Relaxed structures from a DFT study of gaseous GaH(OH2); name: aquahydridogallium

They can include metastable forms and fragments. An ion may have rearranged or come apart. Learned potentials proposed many of the starting structures.

The neutral form of GaH(OH2) (1 Ga, 3 H and 1 O atoms, singlet), relaxed in ωB97X-D3(BJ):
5
pbc="F F F"
Ga 0.8 0.358 -1.496
H -0.874 0.172 -1.622
O 0.201 -0.326 0.742
H 0.622 -0.01 1.546
H -0.749 -0.194 0.83

The cation of GaH(OH2) (1 Ga, 3 H and 1 O atoms, charge +1, doublet), relaxed in ωB97X-D3(BJ):
5
pbc="F F F"
Ga 0.145 0.266 -1.395
H -1.417 0.055 -1.575
O 0.384 -0.049 0.622
H 1.22 -0.011 1.109
H -0.332 -0.261 1.239

The anion of GaH(OH2) (1 Ga, 3 H and 1 O atoms, charge -1, doublet), relaxed in ωB97X-D3(BJ):
5
pbc="F F F"
Ga 0.66 0.708 -1.928
H -0.795 0.068 -1.232
O -0.112 -0.392 1.413
H 0.778 -0.077 1.212
H -0.531 -0.307 0.535
